Relaxed structures from a DFT study of CHCHCHCCCHO adsorbed on Rh(211)

They can include metastable forms and reference structures, such as a clean host or a free molecule. Learned potentials proposed many of the starting structures, and made any amorphous part.

A slab (C6H4ORh72), relaxed in rev-vdW-DF2 with the first 36 atoms held:
83
Lattice="10.4379 0 0 -2.0876 10.227 0 0 0 25" pbc="T T F"
Rh 9.394 0.852 6
Rh 7.307 2.557 6
Rh 5.219 4.261 6
Rh 3.131 5.966 6
Rh 1.044 7.67 6
Rh -1.044 9.375 6
Rh 3.479 0 6.778
Rh 1.392 1.704 6.778
Rh -0.696 3.409 6.778
Rh 7.654 5.114 6.778
Rh 5.567 6.818 6.778
Rh 3.479 8.523 6.778
Rh 5.915 0.852 7.556
Rh 3.827 2.557 7.556
Rh 1.74 4.261 7.556
Rh -0.348 5.966 7.556
Rh 8.002 7.67 7.556
Rh 5.915 9.375 7.556
Rh 0 0 8.334
Rh 8.35 1.704 8.334
Rh 6.263 3.409 8.334
Rh 4.175 5.114 8.334
Rh 2.088 6.818 8.334
Rh 0 8.523 8.334
Rh 2.436 0.852 9.112
Rh 0.348 2.557 9.112
Rh 8.698 4.261 9.112
Rh 6.611 5.966 9.112
Rh 4.523 7.67 9.112
Rh 2.436 9.375 9.112
Rh 6.959 0 9.89
Rh 4.871 1.704 9.89
Rh 2.783 3.409 9.89
Rh 0.696 5.114 9.89
Rh -1.392 6.818 9.89
Rh 6.959 8.523 9.89
Rh 9.388 0.837 10.638
Rh 7.292 2.543 10.626
Rh 5.205 4.254 10.643
Rh 3.114 5.961 10.645
Rh 1.026 7.657 10.646
Rh -1.049 9.377 10.641
Rh 1.362 1.696 11.435
Rh 9.72 3.379 11.416
Rh 7.622 5.091 11.417
Rh 5.556 6.797 11.405
Rh 3.46 8.498 11.406
Rh 1.371 10.21 11.409
Rh 5.916 0.84 12.165
Rh 3.816 2.555 12.173
Rh 1.738 4.236 12.216
Rh -0.353 5.961 12.179
Rh 7.994 7.66 12.174
Rh 5.916 9.369 12.178
Rh 8.378 1.72 13.015
Rh 6.293 3.407 13.049
Rh 4.159 5.115 13.018
Rh 2.079 6.826 13.014
Rh -0.006 8.519 13.025
Rh 8.351 10.208 12.999
Rh 2.408 0.836 13.705
Rh 8.731 4.308 13.723
Rh 4.507 7.715 13.708
Rh 2.426 9.358 13.706
Rh 0.353 2.539 13.836
Rh 6.554 5.941 13.847
Rh 0.687 5.122 14.427
Rh 8.997 6.799 14.419
Rh 6.941 8.498 14.418
Rh 6.989 0.013 14.45
Rh 4.796 1.605 14.455
Rh 2.858 3.422 14.497
C 7.763 1.997 14.944
C 6.526 2.733 14.939
C 4.879 5.362 14.945
H 4.408 6.251 15.436
O 10.013 2.031 15.78
C 4.601 4.175 15.764
C 5.516 3.047 15.901
C 8.768 2 15.979
H 4.021 4.375 16.679
H 5.548 2.563 16.887
H 8.437 1.963 17.037

A slab (C6H4ORh72), relaxed in rev-vdW-DF2 with the first 36 atoms held:
83
Lattice="10.4379 0 0 -2.0876 10.227 0 0 0 25" pbc="T T F"
Rh 9.394 0.852 6
Rh 7.307 2.557 6
Rh 5.219 4.261 6
Rh 3.131 5.966 6
Rh 1.044 7.67 6
Rh -1.044 9.375 6
Rh 3.479 0 6.778
Rh 1.392 1.704 6.778
Rh -0.696 3.409 6.778
Rh 7.654 5.114 6.778
Rh 5.567 6.818 6.778
Rh 3.479 8.523 6.778
Rh 5.915 0.852 7.556
Rh 3.827 2.557 7.556
Rh 1.74 4.261 7.556
Rh -0.348 5.966 7.556
Rh 8.002 7.67 7.556
Rh 5.915 9.375 7.556
Rh 0 0 8.334
Rh 8.35 1.704 8.334
Rh 6.263 3.409 8.334
Rh 4.175 5.114 8.334
Rh 2.088 6.818 8.334
Rh 0 8.523 8.334
Rh 2.436 0.852 9.112
Rh 0.348 2.557 9.112
Rh 8.698 4.261 9.112
Rh 6.611 5.966 9.112
Rh 4.523 7.67 9.112
Rh 2.436 9.375 9.112
Rh 6.959 0 9.89
Rh 4.871 1.704 9.89
Rh 2.783 3.409 9.89
Rh 0.696 5.114 9.89
Rh -1.392 6.818 9.89
Rh 6.959 8.523 9.89
Rh 7.301 2.535 10.644
Rh 5.203 4.256 10.624
Rh 3.109 5.962 10.639
Rh 1.04 7.676 10.633
Rh -1.047 9.371 10.64
Rh 9.375 0.841 10.669
Rh 1.373 1.687 11.403
Rh 9.714 3.384 11.427
Rh 7.633 5.092 11.418
Rh 5.564 6.795 11.393
Rh 3.469 8.499 11.413
Rh 1.374 10.21 11.407
Rh 5.926 0.827 12.176
Rh 3.831 2.547 12.171
Rh 1.742 4.258 12.194
Rh -0.357 5.961 12.172
Rh 7.992 7.659 12.173
Rh 5.91 9.369 12.196
Rh 6.263 3.428 12.969
Rh 4.143 5.12 12.985
Rh 2.044 6.828 13.005
Rh -0.013 8.515 13.033
Rh -2.072 10.216 13.014
Rh 8.382 1.672 13.207
Rh 2.425 0.844 13.708
Rh 0.429 2.558 13.724
Rh 4.481 7.665 13.714
Rh 2.41 9.368 13.706
Rh 8.717 4.26 13.826
Rh 6.552 5.947 13.844
Rh 0.686 5.096 14.422
Rh 9.002 6.769 14.412
Rh 6.962 8.481 14.412
Rh 4.872 1.664 14.473
Rh 2.864 3.423 14.476
Rh 4.809 10.101 14.486
C 6.433 3.067 14.922
C 4.808 5.564 14.885
C 7.841 2.827 14.969
H 4.353 6.488 15.377
C 8.519 1.723 15.582
C 4.44 4.394 15.708
H 9.597 1.802 15.821
C 5.381 3.288 15.859
O 7.87 0.697 16.073
H 3.85 4.615 16.61
H 5.48 2.852 16.863

A slab (C6H4ORh72), relaxed in rev-vdW-DF2 with the first 36 atoms held:
83
Lattice="10.4379 0 0 -2.0876 10.227 0 0 0 25" pbc="T T F"
Rh 9.394 0.852 6
Rh 7.307 2.557 6
Rh 5.219 4.261 6
Rh 3.131 5.966 6
Rh 1.044 7.67 6
Rh -1.044 9.375 6
Rh 3.479 0 6.778
Rh 1.392 1.704 6.778
Rh -0.696 3.409 6.778
Rh 7.654 5.114 6.778
Rh 5.567 6.818 6.778
Rh 3.479 8.523 6.778
Rh 5.915 0.852 7.556
Rh 3.827 2.557 7.556
Rh 1.74 4.261 7.556
Rh -0.348 5.966 7.556
Rh 8.002 7.67 7.556
Rh 5.915 9.375 7.556
Rh 0 0 8.334
Rh 8.35 1.704 8.334
Rh 6.263 3.409 8.334
Rh 4.175 5.114 8.334
Rh 2.088 6.818 8.334
Rh 0 8.523 8.334
Rh 2.436 0.852 9.112
Rh 0.348 2.557 9.112
Rh 8.698 4.261 9.112
Rh 6.611 5.966 9.112
Rh 4.523 7.67 9.112
Rh 2.436 9.375 9.112
Rh 6.959 0 9.89
Rh 4.871 1.704 9.89
Rh 2.783 3.409 9.89
Rh 0.696 5.114 9.89
Rh -1.392 6.818 9.89
Rh 6.959 8.523 9.89
Rh 9.389 0.833 10.643
Rh 7.296 2.544 10.614
Rh 5.199 4.258 10.629
Rh 3.117 5.958 10.647
Rh 1.03 7.661 10.642
Rh -1.053 9.37 10.652
Rh 1.363 1.689 11.445
Rh 9.724 3.38 11.411
Rh 7.624 5.097 11.402
Rh 5.548 6.782 11.439
Rh 3.464 8.498 11.409
Rh 1.375 10.21 11.409
Rh 5.919 0.846 12.165
Rh 3.813 2.547 12.172
Rh 1.723 4.241 12.201
Rh -0.35 5.973 12.168
Rh 7.968 7.631 12.199
Rh 5.919 9.362 12.187
Rh 8.36 1.724 13.012
Rh 6.278 3.409 12.95
Rh 2.084 6.842 13.011
Rh -0.001 8.521 13.027
Rh 8.35 10.203 13.01
Rh 4.155 5.139 13.052
Rh 2.442 0.834 13.724
Rh 8.745 4.31 13.688
Rh 4.518 7.706 13.722
Rh 2.437 9.385 13.72
Rh 0.339 2.528 13.843
Rh 6.573 5.873 13.981
Rh 4.89 1.709 14.426
Rh 2.825 3.41 14.449
Rh 0.678 5.118 14.417
Rh 9.042 6.81 14.422
Rh 6.935 8.484 14.43
Rh 6.989 0.039 14.458
C 7.691 2.025 14.935
C 6.516 2.897 14.938
C 4.044 4.966 15.105
C 6.485 4.195 15.615
H 3.349 5.691 15.568
C 5.373 5.088 15.697
O 9.954 2.01 15.764
C 8.709 1.959 15.961
H 7.303 4.401 16.319
H 5.455 5.841 16.491
H 8.383 1.841 17.014

A slab (C6H4ORh72), relaxed in rev-vdW-DF2 with the first 36 atoms held:
83
Lattice="10.4379 0 0 -2.0876 10.227 0 0 0 25" pbc="T T F"
Rh 9.394 0.852 6
Rh 7.307 2.557 6
Rh 5.219 4.261 6
Rh 3.131 5.966 6
Rh 1.044 7.67 6
Rh -1.044 9.375 6
Rh 3.479 0 6.778
Rh 1.392 1.704 6.778
Rh -0.696 3.409 6.778
Rh 7.654 5.114 6.778
Rh 5.567 6.818 6.778
Rh 3.479 8.523 6.778
Rh 5.915 0.852 7.556
Rh 3.827 2.557 7.556
Rh 1.74 4.261 7.556
Rh -0.348 5.966 7.556
Rh 8.002 7.67 7.556
Rh 5.915 9.375 7.556
Rh 0 0 8.334
Rh 8.35 1.704 8.334
Rh 6.263 3.409 8.334
Rh 4.175 5.114 8.334
Rh 2.088 6.818 8.334
Rh 0 8.523 8.334
Rh 2.436 0.852 9.112
Rh 0.348 2.557 9.112
Rh 8.698 4.261 9.112
Rh 6.611 5.966 9.112
Rh 4.523 7.67 9.112
Rh 2.436 9.375 9.112
Rh 6.959 0 9.89
Rh 4.871 1.704 9.89
Rh 2.783 3.409 9.89
Rh 0.696 5.114 9.89
Rh -1.392 6.818 9.89
Rh 6.959 8.523 9.89
Rh 7.295 2.546 10.649
Rh 5.211 4.247 10.638
Rh 3.113 5.955 10.634
Rh 9.38 0.835 10.653
Rh 1.029 7.657 10.658
Rh -1.056 9.37 10.65
Rh 1.369 1.688 11.405
Rh 9.724 3.388 11.409
Rh 7.629 5.103 11.431
Rh 5.546 6.786 11.408
Rh 3.45 8.491 11.406
Rh 1.368 10.207 11.407
Rh 5.911 0.847 12.177
Rh 3.822 2.559 12.181
Rh 1.74 4.263 12.169
Rh -0.352 5.963 12.186
Rh 7.997 7.659 12.188
Rh 5.919 9.366 12.178
Rh 0.01 0.003 13.033
Rh 8.353 1.703 13.028
Rh 6.254 3.388 12.998
Rh 4.182 5.134 13.015
Rh -0.009 8.52 13.018
Rh 2.088 6.84 13.121
Rh 2.424 0.865 13.708
Rh 0.346 2.556 13.717
Rh 8.664 4.213 13.692
Rh 4.559 7.721 13.702
Rh 2.423 9.395 13.717
Rh 6.6 5.933 13.808
Rh 4.841 1.665 14.418
Rh 2.798 3.422 14.447
Rh 6.963 8.512 14.42
Rh 4.849 10.22 14.417
Rh 0.655 5.082 14.514
Rh 9.032 6.769 14.478
C 3.589 5.386 14.955
C 2.354 6.126 15.088
O 5.86 5.396 15.752
C 4.619 5.331 15.966
C -0.182 6.222 16.017
C 2.058 7.107 16.122
H 2.853 7.738 16.535
C 0.772 7.134 16.594
H -0.911 5.761 16.711
H 4.305 5.214 17.023
H 0.484 7.786 17.426

A slab (C6H4ORh72), relaxed in rev-vdW-DF2 with the first 36 atoms held:
83
Lattice="10.4379 0 0 -2.0876 10.227 0 0 0 25" pbc="T T F"
Rh 9.394 0.852 6
Rh 7.307 2.557 6
Rh 5.219 4.261 6
Rh 3.131 5.966 6
Rh 1.044 7.67 6
Rh -1.044 9.375 6
Rh 3.479 0 6.778
Rh 1.392 1.704 6.778
Rh -0.696 3.409 6.778
Rh 7.654 5.114 6.778
Rh 5.567 6.818 6.778
Rh 3.479 8.523 6.778
Rh 5.915 0.852 7.556
Rh 3.827 2.557 7.556
Rh 1.74 4.261 7.556
Rh -0.348 5.966 7.556
Rh 8.002 7.67 7.556
Rh 5.915 9.375 7.556
Rh 0 0 8.334
Rh 8.35 1.704 8.334
Rh 6.263 3.409 8.334
Rh 4.175 5.114 8.334
Rh 2.088 6.818 8.334
Rh 0 8.523 8.334
Rh 2.436 0.852 9.112
Rh 0.348 2.557 9.112
Rh 8.698 4.261 9.112
Rh 6.611 5.966 9.112
Rh 4.523 7.67 9.112
Rh 2.436 9.375 9.112
Rh 6.959 0 9.89
Rh 4.871 1.704 9.89
Rh 2.783 3.409 9.89
Rh 0.696 5.114 9.89
Rh -1.392 6.818 9.89
Rh 6.959 8.523 9.89
Rh 7.296 2.537 10.638
Rh 5.209 4.253 10.641
Rh 3.112 5.956 10.643
Rh 1.023 7.657 10.648
Rh -1.05 9.373 10.643
Rh 9.383 0.836 10.65
Rh 1.369 1.686 11.404
Rh 9.712 3.374 11.418
Rh 7.625 5.087 11.421
Rh 5.559 6.798 11.4
Rh 3.46 8.496 11.41
Rh 1.372 10.208 11.407
Rh 5.913 0.842 12.163
Rh 3.819 2.557 12.17
Rh 1.749 4.258 12.195
Rh -0.357 5.962 12.183
Rh 7.993 7.664 12.176
Rh 5.912 9.37 12.184
Rh 10.433 0.001 13.022
Rh 6.3 3.405 13.044
Rh 4.161 5.109 13.005
Rh 2.071 6.827 13.01
Rh -0.015 8.524 13.029
Rh 8.387 1.719 13.114
Rh 2.398 0.847 13.702
Rh 0.394 2.569 13.728
Rh 8.739 4.294 13.739
Rh 4.5 7.686 13.712
Rh 2.415 9.351 13.706
Rh 6.561 5.941 13.84
Rh 4.781 1.604 14.446
Rh 0.691 5.105 14.425
Rh 8.996 6.794 14.42
Rh 6.939 8.498 14.42
Rh 4.857 10.212 14.429
Rh 2.852 3.424 14.49
C 6.49 2.755 14.944
C 4.874 5.404 14.925
C 7.638 1.895 15.024
H 4.409 6.306 15.413
C 4.579 4.23 15.755
C 5.477 3.093 15.894
H 9.442 1.214 16.1
C 8.473 1.752 16.25
H 3.999 4.442 16.666
H 5.516 2.611 16.878
O 8.117 2.157 17.345
